Relaxed structures: Pm-3m NdB6(111) on Fddd Ag2SeO4(001)

1 cell of NdB6(111) on 1 of Ag2SeO4(001), with [1-10] along [100]; the film is strained by +2.9% and +2.1% in the plane and −1.6% along its normal. The learned potential PET-MAD placed the film on the substrate, for up to three pairs of terminations. DFT then relaxed up to 6 Å on each side of the interface, with the rest of the substrate held and the rest of the film rigid, and the same atoms of each slab alone.

The interface (14 Ag, 30 B, 5 Nd, 28 O and 7 Se atoms), relaxed in r2SCAN+rVV10:
84
Lattice="5.9573 0 0 -2.9787 5.1951 0 0 0 46.08" pbc="T T F"
O 0.94 1.032 6.557
O 2.039 4.182 6.553
Se 0 0.008 7.452
Ag 0.074 3.35 7.546
Ag 2.904 1.873 7.55
O 4.977 0.986 8.398
O -2 4.221 8.394
O 2.433 1.611 9.881
O 0.542 3.586 9.882
Ag 4.515 0.735 10.743
Ag -1.539 4.465 10.741
Se 1.488 2.599 10.819
O 0.554 1.604 11.762
O 2.425 3.591 11.762
O 3.914 0.993 13.081
O -0.936 4.202 13.081
Se 2.979 0 14.037
Ag 0 1.893 14.037
Ag 2.979 3.302 14.037
O 2.043 0.993 14.993
O 0.936 4.202 14.993
O -0.554 1.604 16.312
O 3.532 3.591 16.312
Ag 1.489 0.704 17.268
Se -1.489 2.598 17.268
Ag 1.489 4.491 17.268
O 3.532 1.604 18.224
O -0.554 3.591 18.224
O 0.936 0.993 19.543
O 2.043 4.202 19.543
Se 0 0 20.499
Ag 2.979 1.893 20.499
Ag 0 3.302 20.499
O 5.022 0.993 21.455
O -2.043 4.202 21.455
O 2.425 1.604 22.774
O 0.554 3.591 22.774
Ag 4.613 0.682 23.617
Ag -1.601 4.527 23.63
Se 1.5 2.608 23.749
O 2.388 3.618 24.727
O 0.62 1.613 24.755
O 3.753 1.246 25.675
O -0.679 4.031 25.691
Se 3.047 0.034 26.524
Ag -0.199 1.962 27.184
Ag 3.2 3.328 27.318
O 1.908 0.737 27.544
O 1.153 4.581 27.595
B -1.298 2.553 29.296
B -0.489 1.133 29.466
B 0.335 2.565 29.47
Nd 2.719 0.213 29.748
B 3.375 3.312 30.041
B 1.645 3.274 30.175
B 2.545 4.834 30.168
B 3.484 4.279 31.549
B 2.603 2.742 31.552
B 1.706 4.283 31.605
Nd -0.402 2.052 32.15
B 2.606 1.338 32.48
B -1.268 4.986 32.483
B 0.506 4.988 32.524
B 1.704 0.834 33.919
B 3.477 0.833 33.934
B -0.402 4.481 33.938
Nd 2.593 3.78 34.345
B -0.394 3.074 34.85
B 0.505 1.547 34.852
B 4.693 1.527 34.851
B -0.381 1.018 36.289
B -1.278 2.559 36.289
B 0.502 2.569 36.29
Nd 2.595 0.327 36.667
B 1.717 3.28 37.244
B 3.467 3.275 37.242
B 2.599 4.797 37.238
B 2.594 2.78 38.727
B 1.724 4.293 38.72
B 3.469 4.291 38.719
Nd -0.396 2.057 39.014
B 2.596 1.268 39.408
B -1.194 5.057 39.404
B 0.432 5.059 39.409

The strained slab of Pm-3m NdB6(111) alone (30 B and 5 Nd atoms), relaxed in r2SCAN+rVV10:
35
Lattice="5.9573 0 0 -2.9787 5.1951 0 0 0 24" pbc="T T F"
B -0.427 1.106 7.047
B -1.238 2.518 7.038
B 0.391 2.518 7.048
Nd 2.569 0.326 7.518
B 3.433 3.28 7.738
B 2.559 4.803 7.747
B 1.679 3.273 7.751
B 2.566 2.76 9.203
B 1.675 4.298 9.2
B 3.448 4.301 9.199
Nd -0.414 2.06 9.775
B 2.573 1.361 10.133
B -1.306 5.003 10.135
B 0.475 5.004 10.133
B 1.685 0.844 11.566
B 3.459 0.839 11.567
B -0.418 4.492 11.57
Nd 2.57 3.792 11.979
B 4.67 1.539 12.486
B 0.482 1.559 12.486
B -0.417 3.086 12.484
B -0.404 1.03 13.923
B -1.301 2.571 13.923
B 0.479 2.581 13.925
Nd 2.572 0.339 14.302
B 1.694 3.292 14.879
B 3.444 3.287 14.877
B 2.576 4.809 14.873
B 2.571 2.792 16.361
B 1.701 4.305 16.354
B 3.446 4.303 16.354
Nd -0.419 2.069 16.649
B 2.573 1.28 17.043
B -1.217 5.069 17.039
B 0.409 5.071 17.044
